Relaxed surfaces of ScNb2C3 (P-3m1)

Miller indices refer to the conventional cell with roughly a = 3.2 Å, c = 7.8 Å. A slab's termination, or an adsorbate's site, needn't be the most stable one. Unless it was free, the lattice is the bulk crystal's, which may come from another functional.

A (01-12) slab (15 C, 10 Nb and 5 Sc atoms), relaxed in r2SCAN:
30
Lattice="3.1934 0 0 0 9.6219 0 0 0 24.0599" pbc="T T F"
C 1.597 1.712 7.449
Sc 0 0.004 7.508
C 1.597 4.815 7.506
C 1.597 7.918 7.547
Nb 0 3.209 7.634
Nb 0 6.381 7.684
C 0 3.258 9.688
C 0 6.39 9.736
Sc 1.597 1.556 9.791
Nb 1.597 4.81 9.831
Nb 1.597 8.023 9.798
C 0 9.528 9.788
Sc 0 3.18 12.03
C 1.597 4.845 11.985
Nb 0 6.419 12
C 1.597 7.991 12.03
C 1.597 1.515 12.074
Nb 0 9.562 12.06
Nb 1.597 1.549 14.228
Sc 1.597 4.803 14.269
C 0 6.453 14.272
Nb 1.597 7.958 14.262
C 0 9.591 14.324
C 0 3.101 14.372
Nb 0 3.15 16.426
Nb 0 9.6 16.376
C 1.597 8.063 16.513
C 1.597 1.545 16.554
C 1.597 4.647 16.611
Sc 0 6.355 16.552
